Relaxed structures from a DFT study of an O vacancy in amorphous InGaZnO4 of low density (5.53 g/cm³)

They can include metastable forms and reference structures, such as a clean host or a free molecule. Learned potentials proposed many of the starting structures, and made any amorphous part.

A periodic cell (Ga24In24O95Zn24), relaxed in HSE06:
167
Lattice="12.9385 0 0 0 12.9385 0 0 0 12.9385" pbc="T T T"
O 10.427 4.239 0.094
O 9.219 11.617 0.052
O 1.192 8.064 0.248
Ga 7.464 11.106 0.317
O 4.005 9.958 0.379
Ga 3.018 0.506 0.544
O 9.445 7.308 0.452
O 1.168 0.077 0.672
O 5.533 2.216 0.827
Ga 9.374 0.365 0.936
Zn 0.694 1.934 0.905
O 2.14 5.315 0.93
O 7.372 5.038 0.953
O 2.721 2.333 1.226
O 5.545 7.598 1.218
O 11.217 0.099 1.376
In 12.728 11.459 1.351
Zn 10.496 8.408 1.546
O 12.802 3.42 1.64
O 1.617 10.254 1.593
O 4.202 12.632 1.625
In 4.008 6.193 1.659
Zn 6.23 3.755 1.79
O 7.671 12.896 1.806
O 7.124 10.214 1.901
In 10.759 3.566 2.026
O 11.728 9.637 2.1
Ga 0.835 4.915 2.165
In 8.412 6.277 2.22
In 1.075 8.259 2.337
In 3.562 10.758 2.304
In 5.797 0.785 2.538
Ga 6.236 8.737 2.542
O 9.687 1.877 2.57
O 12.81 6.445 2.56
O 4.561 4.402 2.804
Ga 3.181 3.099 2.903
O 2.899 7.376 2.93
O 9.115 4.509 3.027
O 10.082 7.277 3.233
Zn 10.916 0.256 3.301
O 6.827 2.637 3.346
Zn 7.75 11.585 3.337
O 7.251 7.47 3.467
O 4.832 9.471 3.501
O 1.714 4.025 3.61
O 12.482 11.749 3.64
O 4.193 1.777 3.692
Ga 8.617 2.869 3.757
O 11.648 4.308 3.816
Ga 11.436 6.137 3.836
Ga 11.927 10.012 3.942
O 0.477 8.942 4.216
O 3.306 11.689 4.2
O 6.145 12.511 4.269
O 9.536 12.423 4.436
O 1.462 1.243 4.514
In 0.078 2.898 4.548
Zn 8.836 8.367 4.542
O 7.956 10.113 4.611
Ga 3.17 0.526 4.667
Zn 3.562 7.822 4.716
In 5.536 3.509 4.779
O 11.66 1.357 4.853
Zn 5.089 10.81 4.877
O 10.662 9.732 5.225
O 8.993 2.584 5.521
In 0.111 12.781 5.471
O 6.941 4.798 5.587
O 11.827 6.562 5.56
Ga 9.165 11.015 5.634
O 3.713 3.674 5.693
Zn 6.642 6.707 5.694
Zn 0.526 7.594 5.684
Zn 2.096 4.678 5.824
In 2.255 9.868 5.848
O 2.162 6.58 5.872
O 4.79 7.019 6.049
In 9.982 0.846 6.156
O 8.292 7.528 6.214
In 6.193 0.145 6.324
O 3.906 0.725 6.377
O 0.129 3.966 6.416
O 6.157 2.262 6.512
O 1.503 11.642 6.452
O 5.384 11.116 6.734
O 8.254 12.612 6.706
O 11.405 12.036 6.761
In 7.979 3.663 6.989
Ga 11.836 5.403 6.961
O 0.394 9.027 7.002
Ga 3.515 6.571 7.334
In 11.499 9.948 7.297
O 0.579 0.985 7.419
In 4.229 2.735 7.441
O 9.18 10.21 7.407
O 10.312 4.722 7.677
Ga 8.861 8.364 7.7
In 2.454 0.011 7.762
Zn 12.522 2.623 7.787
O 2.777 4.816 7.927
O 10.868 1.53 8.002
O 10.676 8.122 8.133
O 12.919 6.143 8.272
O 2.677 7.912 8.373
Zn 8.216 11.579 8.371
Ga 4.99 10.77 8.534
Zn 0.762 7.991 8.593
O 8.118 2.372 8.694
In 12.207 12.781 8.694
O 7.786 4.974 8.823
O 3.175 1.662 8.899
O 3.4 11.584 8.948
Ga 1.232 5.025 8.963
O 6.357 11.926 8.994
O 5.238 3.571 9.089
O 4.74 6.454 9.082
O 7.892 8.041 9.189
O 12.167 10.761 9.203
Ga 9.592 5.023 9.338
Zn 6.648 6.582 9.284
O 0.335 3.459 9.488
O 5.059 9.348 9.676
In 9.658 1.465 9.762
Ga 6.893 3.236 9.769
Ga 3.852 8.002 9.766
Zn 3.896 4.793 9.914
Ga 10.996 8.019 9.932
O 0.991 0.096 10.07
O 8.709 12.467 10.055
O 12.779 8.312 10.324
In 1.713 2.049 10.44
O 10.119 3.524 10.416
O 2.158 5.708 10.376
O 11.152 0.265 10.545
Zn 4.457 1.71 10.471
O 10.041 6.46 10.497
Ga 6.918 12.641 10.552
O 6.345 1.515 10.653
Zn 2.615 11.921 10.663
Ga 12.911 10.131 10.783
O 10.117 9.317 10.934
O 3.319 3.238 11.124
O 1.754 10.312 11.242
In 8.381 8.253 11.26
Zn 10.202 11.413 11.329
In 11.963 3.729 11.41
O 7.233 4.052 11.396
O 6.654 6.977 11.406
O 3.467 7.945 11.586
Zn 12.721 0.124 11.732
O 3.27 0.54 11.667
O 0.18 2.132 11.943
O 12.476 5.625 11.948
In 1.464 6.357 12.133
O 7.139 9.639 12.107
O 12.187 11.16 12.166
Zn 8.856 3.477 12.264
In 5.347 8.67 12.307
O 6.458 12.327 12.27
Ga 6.444 5.44 12.358
Zn 10.674 6.139 12.44
O 8.767 1.585 12.575
Zn 6.813 1.317 12.672
Ga 2.395 9.372 12.672
Zn 3.922 3.368 12.932
O 4.724 5.127 12.883

A periodic cell (Ga24In24O95Zn24), relaxed in r2SCAN:
167
Lattice="12.9385 0 0 0 12.9385 0 0 0 12.9385" pbc="T T T"
O 10.422 4.237 0.058
In 5.346 8.213 0.076
O 1.069 8.116 0.308
Ga 7.403 11.057 0.335
Ga 3.086 0.538 0.63
O 9.71 7.241 0.576
O 4.081 9.823 0.611
O 5.665 2.122 0.745
Ga 9.49 0.282 0.75
O 7.406 5.159 0.816
O 2.246 5.255 0.832
O 1.277 0.068 0.912
Zn 0.645 1.847 0.964
O 2.747 2.359 1.213
O 11.275 0.085 1.332
O 12.825 3.515 1.313
In 12.846 11.441 1.394
Zn 6.174 3.809 1.538
O 7.815 0.138 1.627
In 4.159 6.201 1.571
Zn 10.794 8.313 1.56
O 1.738 10.249 1.706
O 4.282 12.644 1.681
In 10.841 3.6 1.999
Ga 0.899 4.861 2.09
In 8.537 6.325 2.116
O 7.062 10.516 2.075
O 11.904 9.608 2.169
In 1.09 8.262 2.405
In 3.721 10.785 2.445
In 5.888 0.904 2.463
O 12.915 6.4 2.529
O 9.802 1.918 2.609
O 4.608 4.445 2.787
Ga 3.247 3.143 2.875
O 2.921 7.313 2.9
O 9.227 4.582 3.004
O 6.889 2.774 3.222
Zn 11 0.352 3.272
O 10.28 7.231 3.274
O 7.24 7.473 3.345
Zn 7.951 11.946 3.261
Ga 6.741 9.268 3.376
O 1.72 3.95 3.507
O 4.255 1.837 3.691
Ga 8.661 2.946 3.709
O 12.55 11.754 3.677
O 11.815 4.236 3.781
O 4.928 9.49 3.843
Ga 11.614 6.068 3.864
Ga 12.085 10.005 4.008
O 6.374 12.721 4.154
Zn 4.038 7.688 4.319
O 0.552 8.872 4.313
O 3.385 11.722 4.299
O 9.596 12.334 4.325
O 8.07 9.894 4.53
Ga 3.258 0.577 4.642
O 1.525 1.194 4.596
Zn 9.389 8.305 4.606
In 0.224 2.896 4.706
In 5.624 3.569 4.721
O 11.751 1.285 4.907
O 10.73 9.718 5.222
Zn 6.99 6.68 5.272
O 7.137 4.788 5.44
O 9.028 2.539 5.467
Zn 4.451 10.61 5.494
In 0.223 12.679 5.52
O 12.033 6.513 5.589
Ga 9.159 10.996 5.563
O 3.828 3.791 5.7
O 5.179 7.171 5.722
Zn 0.71 7.653 5.787
O 8.616 7.343 6.05
In 6.279 0.28 6.146
In 10.047 0.843 6.148
O 2.494 6.943 6.155
Zn 2.639 5.083 6.285
O 3.953 0.792 6.363
O 6.198 2.35 6.5
O 12.897 3.878 6.537
O 1.61 11.51 6.596
O 8.315 12.56 6.618
O 11.447 11.928 6.799
In 8.138 3.746 6.943
O 5.549 11.377 6.886
Ga 11.764 5.325 6.955
Ga 4.035 7.52 7.119
O 3.841 9.379 7.11
O 0.218 8.766 7.274
O 9.125 10.145 7.286
O 0.618 0.946 7.44
In 11.397 9.86 7.373
In 4.242 2.732 7.465
O 10.153 4.744 7.613
Ga 8.772 8.284 7.56
In 2.539 0.068 7.754
Zn 12.484 2.548 7.855
In 1.844 9.963 7.928
O 10.874 1.446 8.038
O 2.569 4.264 8.058
O 10.504 8.103 8.257
Zn 8.165 11.523 8.27
O 12.771 5.946 8.396
Ga 4.904 10.526 8.455
O 8.149 2.378 8.618
O 7.375 8.054 8.672
In 12.25 12.695 8.689
O 7.74 4.978 8.806
O 4.454 6.697 8.759
O 3.322 1.533 8.995
O 5.253 3.765 9.041
Ga 1.122 4.841 9.043
Zn 0.222 7.71 9.015
O 3.276 11.397 8.957
O 12.66 10.645 9.127
Zn 6.437 6.401 9.172
O 2.062 8.362 9.216
Ga 9.557 5.028 9.355
O 6.531 11.13 9.36
O 0.223 3.308 9.616
Ga 6.88 3.204 9.662
Zn 3.75 4.766 9.71
In 9.644 1.477 9.806
O 4.947 9.226 9.822
O 8.585 12.567 9.88
Ga 3.643 7.941 10.04
O 0.974 0.004 10.107
Ga 10.386 8.184 10.12
O 2.138 5.739 10.306
In 1.677 1.933 10.438
O 10.153 3.522 10.387
In 7.092 9.144 10.405
O 11.056 0.003 10.457
O 6.277 1.428 10.464
O 9.899 6.428 10.518
O 9.284 9.611 10.463
Ga 6.837 12.583 10.479
O 12.18 8.391 10.631
Zn 4.437 1.731 10.705
Zn 2.589 11.884 10.756
Ga 12.926 10.075 10.929
O 3.19 3.24 11.054
O 6.307 6.906 11.148
Zn 9.887 11.397 11.12
O 7.254 3.916 11.332
O 1.779 10.286 11.418
In 11.986 3.659 11.539
Zn 12.555 0.041 11.726
O 3.248 0.496 11.732
O 12.538 5.607 11.862
O 3.361 7.784 11.858
O 0.104 1.928 11.979
In 1.485 6.452 12.123
Zn 8.897 3.47 12.191
Ga 6.481 5.393 12.155
O 6.479 12.302 12.226
O 8.944 1.504 12.306
Zn 10.732 6.16 12.335
O 12.196 11.132 12.256
O 6.893 9.466 12.405
Zn 6.979 1.26 12.644
Zn 3.377 3.707 12.868
O 4.867 4.886 12.908
Ga 2.424 9.366 12.874
O 9.181 11.513 12.907

A periodic cell (Ga24In24O95Zn24), relaxed in HSE06:
167
Lattice="12.9385 0 0 0 12.9385 0 0 0 12.9385" pbc="T T T"
O 10.422 4.217 0.054
In 5.315 8.187 0.057
O 1.095 8.099 0.32
Ga 7.405 11.001 0.305
Ga 3.08 0.53 0.633
O 9.725 7.226 0.597
O 4.073 9.804 0.623
Ga 9.49 0.238 0.73
O 5.693 2.106 0.779
O 2.239 5.249 0.833
O 7.379 5.18 0.842
O 1.274 0.07 0.927
Zn 0.659 1.859 0.948
O 2.753 2.351 1.214
O 11.252 0.06 1.342
O 12.817 3.513 1.327
In 12.847 11.442 1.394
O 7.836 0.164 1.636
Zn 6.172 3.805 1.558
In 4.162 6.181 1.569
Zn 10.8 8.311 1.581
O 1.736 10.243 1.71
O 4.283 12.642 1.679
In 10.837 3.614 2.002
Ga 0.896 4.852 2.097
In 8.539 6.328 2.115
O 7.113 10.5 2.054
O 11.896 9.632 2.166
In 1.124 8.253 2.41
In 3.709 10.793 2.435
In 5.881 0.906 2.484
O 0 6.402 2.541
O 9.826 1.95 2.651
O 4.601 4.441 2.796
Ga 3.25 3.138 2.875
O 2.942 7.305 2.9
O 9.225 4.593 3.001
Zn 7.96 11.95 3.248
Zn 10.992 0.359 3.275
O 6.89 2.778 3.258
O 10.293 7.232 3.285
O 7.257 7.481 3.341
Ga 6.765 9.275 3.363
O 1.714 3.927 3.503
O 4.241 1.83 3.698
Ga 8.669 2.963 3.725
O 12.56 11.757 3.689
O 11.825 4.25 3.769
O 4.953 9.514 3.819
Ga 11.633 6.079 3.867
Ga 12.097 10.009 3.999
O 6.381 12.72 4.149
Zn 4.081 7.718 4.291
O 0.548 8.859 4.296
O 3.39 11.73 4.287
O 9.597 12.345 4.335
O 8.085 9.911 4.516
O 1.51 1.198 4.624
Zn 9.401 8.312 4.613
Ga 3.239 0.578 4.651
In 0.208 2.898 4.705
In 5.632 3.563 4.744
O 11.749 1.287 4.919
O 10.743 9.729 5.219
Zn 6.996 6.678 5.278
O 9.028 2.558 5.486
O 7.12 4.787 5.482
Zn 4.47 10.626 5.477
In 0.209 12.684 5.525
O 12.046 6.502 5.594
Ga 9.174 11.001 5.558
O 3.858 3.798 5.731
O 5.187 7.199 5.716
Zn 0.715 7.657 5.788
In 6.289 0.279 6.131
In 10.04 0.855 6.139
O 8.61 7.368 6.054
O 2.496 6.94 6.175
Zn 2.658 5.085 6.311
O 3.935 0.791 6.367
O 6.19 2.325 6.504
O 12.874 3.866 6.531
O 1.596 11.522 6.6
O 8.316 12.575 6.608
O 11.447 11.925 6.804
O 5.555 11.394 6.881
In 8.143 3.754 6.961
Ga 11.767 5.323 6.962
Ga 4.038 7.535 7.105
O 3.843 9.394 7.093
O 0.22 8.79 7.263
O 9.122 10.157 7.275
In 11.402 9.87 7.366
O 0.607 0.934 7.459
In 4.251 2.717 7.472
O 10.153 4.758 7.624
Ga 8.773 8.304 7.561
In 2.527 0.073 7.747
Zn 12.483 2.542 7.857
In 1.856 9.966 7.9
O 10.868 1.438 8.024
O 2.557 4.26 8.072
O 10.502 8.137 8.255
Zn 8.147 11.534 8.25
O 12.782 5.954 8.39
Ga 4.896 10.544 8.442
O 8.146 2.394 8.631
O 4.45 6.711 8.744
O 7.393 8.053 8.686
In 12.245 12.687 8.685
O 7.739 4.975 8.812
O 3.267 11.406 8.94
O 3.303 1.532 8.986
Zn 0.222 7.729 9.004
O 5.246 3.744 9.051
Ga 1.117 4.849 9.055
O 12.641 10.652 9.131
Zn 6.44 6.407 9.183
O 2.065 8.383 9.197
Ga 9.549 5.022 9.363
O 6.522 11.144 9.357
O 0.221 3.315 9.618
Ga 6.872 3.195 9.681
Zn 3.738 4.753 9.707
In 9.648 1.474 9.775
O 4.95 9.229 9.789
O 8.579 12.579 9.86
Ga 3.64 7.951 10.018
O 0.963 0.015 10.112
Ga 10.382 8.19 10.114
O 2.132 5.743 10.319
O 11.047 0.005 10.437
In 1.662 1.935 10.425
O 10.163 3.509 10.382
In 7.076 9.158 10.386
O 6.261 1.421 10.466
O 9.912 6.43 10.507
O 9.266 9.604 10.46
Ga 6.84 12.595 10.475
O 12.172 8.406 10.624
Zn 4.416 1.713 10.696
Zn 2.575 11.883 10.745
Ga 12.922 10.085 10.926
O 3.165 3.225 11.052
Zn 9.863 11.4 11.09
O 6.283 6.876 11.154
O 7.27 3.92 11.338
O 1.771 10.285 11.421
In 11.984 3.662 11.538
Zn 12.541 0.05 11.711
O 3.247 0.48 11.739
O 3.359 7.8 11.832
O 12.541 5.595 11.876
O 0.098 1.94 11.972
In 1.482 6.443 12.131
Zn 8.912 3.425 12.176
Ga 6.476 5.376 12.17
O 6.501 12.271 12.217
O 8.947 1.472 12.307
Zn 10.716 6.143 12.329
O 12.213 11.143 12.259
O 6.863 9.43 12.383
Zn 6.993 1.205 12.698
Zn 3.359 3.704 12.861
O 4.868 4.852 12.918
Ga 2.425 9.362 12.867
O 9.171 11.484 12.887
